Relaxed crystal structures

Cu4NiS4 (I-42m), relaxed in r2SCAN:
{"group": "I-42m", "cell": {"a": 5.279, "c": 10.513}, "sites": [["Cu", "4c", 0, 0.5, 0], ["Cu", "4e", 0, 0, 0.2525], ["Ni", "2a", 0, 0, 0], ["S", "8i", 0.2477, 0.2477, 0.125]]}
